Relaxed structures: I4/mcm Fe2B(001) on I-42m Zr3GeO8(001)

1 cell of Fe2B(001) on 1 of Zr3GeO8(001), with [100] along [100]; the film is strained by −1.4% and −1.4% in the plane and +1.6% along its normal. The learned potential PET-MAD placed the film on the substrate, for up to three pairs of terminations. DFT then relaxed up to 6 Å on each side of the interface, with the rest of the substrate held and the rest of the film rigid, and the same atoms of each slab alone.

The interface (12 B, 24 Fe, 4 Ge, 32 O and 12 Zr atoms), relaxed in r2SCAN+rVV10:
84
Lattice="5.0088 0 0 0 5.0088 0 0 0 48" pbc="T T F"
O 1.163 1.177 7.2
O 3.839 3.853 7.201
Zr 2.498 0.009 8.158
Zr 5.004 2.514 8.159
O 1.502 3.511 9.049
O 3.505 1.508 9.05
O 1.074 1.077 9.876
O 3.936 3.934 9.876
Ge 0 0 10.787
Zr 2.503 2.506 10.762
O 3.93 1.078 11.698
O 1.079 3.932 11.699
O 1.519 1.519 12.442
O 3.49 3.49 12.442
Zr 2.504 0 13.394
Zr 0 2.504 13.394
O 4.023 0.986 14.345
O 0.986 4.023 14.345
O 1.435 1.435 15.07
O 3.573 3.573 15.07
Zr 0 0 16.007
Ge 2.504 2.504 16.007
O 3.573 1.435 16.944
O 1.435 3.573 16.944
O 0.986 0.986 17.669
O 4.023 4.023 17.669
Zr 2.504 0 18.621
Zr 0 2.504 18.621
O 3.49 1.519 19.572
O 1.519 3.49 19.572
O 1.069 1.069 20.297
O 3.94 3.94 20.297
Ge 0 0 21.234
Zr 2.504 2.504 21.234
O 1.092 3.957 22.149
O 3.913 1.03 22.177
O 1.485 1.512 22.863
O 3.498 3.439 22.953
Zr 2.484 0.018 23.792
Zr 4.986 2.431 23.908
O 1.111 3.884 24.743
O 4.06 0.831 24.811
O 1.521 1.31 25.486
O 3.753 3.326 25.726
Zr 0.147 4.827 26.328
Ge 2.604 2.233 26.697
O 1.476 3.6 27.376
O 0.382 1.151 27.888
Fe 0.182 2.84 29.036
Fe 2.036 1.085 29.067
Fe 2.694 3.546 29.084
Fe 4.378 0.285 29.242
B 3.591 1.977 30.292
B 1.09 4.471 30.277
Fe 4.437 3.637 31.246
Fe 2.752 0.295 31.258
Fe 0.281 1.153 31.289
Fe 1.926 2.821 31.262
B 3.59 1.965 32.314
B 1.08 4.476 32.336
Fe 4.417 0.298 33.406
Fe 1.924 1.136 33.405
Fe 0.243 2.807 33.405
Fe 2.751 3.63 33.403
B 3.591 1.97 34.474
B 1.086 4.475 34.474
Fe 2.754 0.303 35.547
Fe 0.25 1.134 35.547
Fe 1.923 2.807 35.547
Fe 4.427 3.638 35.547
B 3.591 1.97 36.62
B 1.086 4.475 36.62
Fe 4.427 0.303 37.693
Fe 1.923 1.134 37.693
Fe 0.25 2.807 37.693
Fe 2.754 3.638 37.693
B 3.591 1.97 38.766
B 1.086 4.475 38.766
Fe 2.754 0.303 39.839
Fe 0.25 1.134 39.839
Fe 1.923 2.807 39.839
Fe 4.427 3.638 39.839
B 3.591 1.97 40.912
B 1.086 4.475 40.912

The strained slab of I4/mcm Fe2B(001) alone (12 B and 24 Fe atoms), relaxed in r2SCAN+rVV10:
36
Lattice="5.0088 0 0 0 5.0088 0 0 0 25.6" pbc="T T F"
Fe 4.403 0.529 6.912
Fe 1.9 1.286 6.912
Fe 0.151 3.033 6.912
Fe 2.656 3.79 6.912
B 3.53 2.16 7.997
B 1.025 4.664 7.996
Fe 2.693 0.491 9.052
Fe 0.189 1.323 9.052
Fe 1.861 2.996 9.052
Fe 4.366 3.828 9.052
B 3.53 2.159 10.111
B 1.025 4.664 10.112
Fe 4.366 0.491 11.194
Fe 1.862 1.323 11.194
Fe 0.189 2.996 11.194
Fe 2.693 3.828 11.194
B 3.53 2.159 12.264
B 1.025 4.664 12.264
Fe 2.693 0.492 13.336
Fe 0.189 1.323 13.336
Fe 1.862 2.996 13.336
Fe 4.366 3.827 13.336
B 3.53 2.159 14.409
B 1.025 4.664 14.409
Fe 4.366 0.492 15.482
Fe 1.862 1.323 15.482
Fe 0.189 2.996 15.482
Fe 2.693 3.827 15.482
B 3.53 2.159 16.555
B 1.025 4.664 16.555
Fe 2.693 0.492 17.628
Fe 0.189 1.323 17.628
Fe 1.862 2.996 17.628
Fe 4.366 3.827 17.628
B 3.53 2.159 18.701
B 1.025 4.664 18.701

The interface (12 B, 24 Fe, 4 Ge, 32 O and 12 Zr atoms), relaxed in r2SCAN+rVV10:
84
Lattice="5.0088 0 0 0 5.0088 0 0 0 48" pbc="T T F"
O 1.334 1.342 7.343
O 3.663 3.671 7.341
Ge 2.499 2.505 8.048
Zr 5.003 0.002 8.278
O 3.58 1.425 9.009
O 1.418 3.585 9.01
O 0.961 0.966 9.945
O 4.038 4.044 9.944
Zr 2.501 0.003 10.835
Zr 5.007 2.507 10.834
O 3.478 1.532 11.765
O 1.53 3.48 11.763
O 1.069 1.069 12.527
O 3.94 3.94 12.527
Ge 0 0 13.464
Zr 2.504 2.504 13.464
O 3.94 1.069 14.401
O 1.069 3.94 14.401
O 1.519 1.519 15.126
O 3.49 3.49 15.126
Zr 2.504 0 16.077
Zr 0 2.504 16.077
O 4.023 0.986 17.029
O 0.986 4.023 17.029
O 1.435 1.435 17.754
O 3.573 3.573 17.754
Zr 0 0 18.691
Ge 2.504 2.504 18.691
O 3.573 1.435 19.628
O 1.435 3.573 19.628
O 0.986 0.986 20.353
O 4.023 4.023 20.353
Zr 2.504 0 21.304
Zr 0 2.504 21.304
O 3.483 1.514 22.271
O 1.508 3.495 22.261
O 3.94 3.955 22.939
O 1.026 1.062 22.97
Zr 2.476 2.485 23.899
Ge 4.98 5.005 23.916
O 3.934 1.011 24.939
O 1.052 3.986 24.891
O 3.472 3.419 25.41
O 1.486 1.518 25.539
Zr 2.546 4.987 26.409
Zr 0.021 2.605 26.46
O 1.677 3.412 27.484
O 4.297 4.515 27.477
Fe 4.137 1.145 28.785
Fe 1.636 1.789 28.863
Fe 3.348 3.454 28.916
Fe 0.819 4.449 28.948
B 2.5 0.192 30.013
B 5.001 2.686 30.025
Fe 0.819 1.028 31.02
Fe 3.325 1.851 31.013
Fe 1.663 3.52 31.024
Fe 4.16 4.375 31.019
B 2.483 0.186 32.063
B 4.989 2.701 32.053
Fe 4.149 1.032 33.152
Fe 1.645 1.858 33.155
Fe 3.323 3.529 33.155
Fe 0.814 4.364 33.156
B 2.487 0.19 34.223
B 4.991 2.695 34.223
Fe 0.819 1.027 35.296
Fe 3.323 1.858 35.296
Fe 1.65 3.531 35.296
Fe 4.154 4.363 35.296
B 2.487 0.19 36.369
B 4.991 2.695 36.369
Fe 4.154 1.027 37.442
Fe 1.65 1.858 37.442
Fe 3.323 3.531 37.442
Fe 0.819 4.363 37.442
B 2.487 0.19 38.515
B 4.991 2.695 38.515
Fe 0.819 1.027 39.588
Fe 3.323 1.858 39.588
Fe 1.65 3.531 39.588
Fe 4.154 4.363 39.588
B 2.487 0.19 40.661
B 4.991 2.695 40.661

The interface (12 B, 24 Fe, 4 Ge, 32 O and 12 Zr atoms), relaxed in r2SCAN+rVV10:
84
Lattice="5.0088 0 0 0 5.0088 0 0 0 48" pbc="T T F"
O 1.163 1.177 7.098
O 3.839 3.853 7.099
Zr 2.498 0.009 8.056
Zr 5.004 2.514 8.057
O 3.505 1.508 8.948
O 1.502 3.511 8.947
O 1.074 1.077 9.774
O 3.936 3.934 9.774
Ge 0 0 10.685
Zr 2.503 2.506 10.661
O 3.93 1.078 11.597
O 1.079 3.932 11.597
O 1.519 1.519 12.34
O 3.49 3.49 12.34
Zr 2.504 0 13.292
Zr 0 2.504 13.292
O 4.023 0.986 14.243
O 0.986 4.023 14.243
O 1.435 1.435 14.968
O 3.573 3.573 14.968
Zr 0 0 15.905
Ge 2.504 2.504 15.905
O 3.573 1.435 16.842
O 1.435 3.573 16.842
O 0.986 0.986 17.567
O 4.023 4.023 17.567
Zr 2.504 0 18.519
Zr 0 2.504 18.519
O 3.49 1.519 19.471
O 1.519 3.49 19.471
O 1.069 1.069 20.195
O 3.94 3.94 20.195
Ge 0 0 21.133
Zr 2.504 2.504 21.133
O 3.936 1.068 22.055
O 1.055 3.941 22.077
O 1.511 1.521 22.778
O 3.475 3.501 22.818
Zr 0.049 2.547 23.727
Zr 2.525 0.025 23.761
O 3.943 1.147 24.647
O 0.941 4.106 24.72
O 1.357 1.57 25.435
O 3.443 3.784 25.503
Zr 4.91 0.141 26.224
Ge 2.224 2.801 26.538
O 3.712 1.679 27.201
O 1.033 0.28 27.89
B 4.057 2.528 28.312
Fe 3.022 0.801 29.13
Fe 2.261 3.468 29.085
Fe 4.872 4.189 29.141
Fe 0.69 1.652 29.285
B 3.94 2.508 30.115
B 1.464 4.985 30.495
Fe 2.333 1.695 31.323
Fe 0.563 3.297 31.326
Fe 3.153 4.112 31.323
Fe 4.742 0.852 31.351
B 1.454 5 32.361
B 3.951 2.497 32.53
Fe 3.105 0.814 33.48
Fe 0.628 1.653 33.478
Fe 2.268 3.346 33.477
Fe 4.798 4.18 33.48
B 3.949 2.498 34.547
B 1.445 5.003 34.547
Fe 4.786 0.83 35.62
Fe 2.281 1.662 35.62
Fe 0.608 3.335 35.62
Fe 3.112 4.166 35.62
B 3.949 2.498 36.693
B 1.445 5.003 36.693
Fe 3.112 0.83 37.766
Fe 0.608 1.662 37.766
Fe 2.281 3.335 37.766
Fe 4.786 4.166 37.766
B 3.949 2.498 38.839
B 1.445 5.003 38.839
Fe 4.786 0.83 39.911
Fe 2.281 1.662 39.911
Fe 0.608 3.335 39.911
Fe 3.112 4.166 39.911
B 1.445 5.003 40.984

The strained slab of I4/mcm Fe2B(001) alone (12 B and 24 Fe atoms), relaxed in r2SCAN+rVV10:
36
Lattice="5.0088 0 0 0 5.0088 0 0 0 25.92" pbc="T T F"
B 4.206 2.801 6.867
Fe 3.316 1.132 7.591
Fe 0.866 1.911 7.591
Fe 2.537 3.691 7.591
Fe 0.087 4.47 7.592
B 4.206 2.801 8.685
B 1.702 0.296 8.76
Fe 0.019 1.144 9.749
Fe 2.549 1.979 9.749
Fe 0.854 3.623 9.749
Fe 3.384 4.457 9.749
B 1.702 0.296 10.757
B 4.206 2.801 10.853
Fe 3.362 1.126 11.888
Fe 0.872 1.957 11.888
Fe 2.531 3.644 11.888
Fe 0.041 4.476 11.888
B 1.702 0.296 12.96
B 4.206 2.801 12.96
Fe 0.034 1.133 14.033
Fe 2.538 1.964 14.033
Fe 0.865 3.637 14.033
Fe 3.369 4.468 14.033
B 1.702 0.296 15.106
B 4.206 2.801 15.106
Fe 3.369 1.133 16.179
Fe 0.865 1.964 16.179
Fe 2.538 3.637 16.179
Fe 0.034 4.468 16.179
B 1.702 0.296 17.252
B 4.206 2.801 17.252
Fe 0.034 1.133 18.325
Fe 2.538 1.964 18.325
Fe 0.865 3.637 18.325
Fe 3.369 4.468 18.325
B 1.702 0.296 19.398
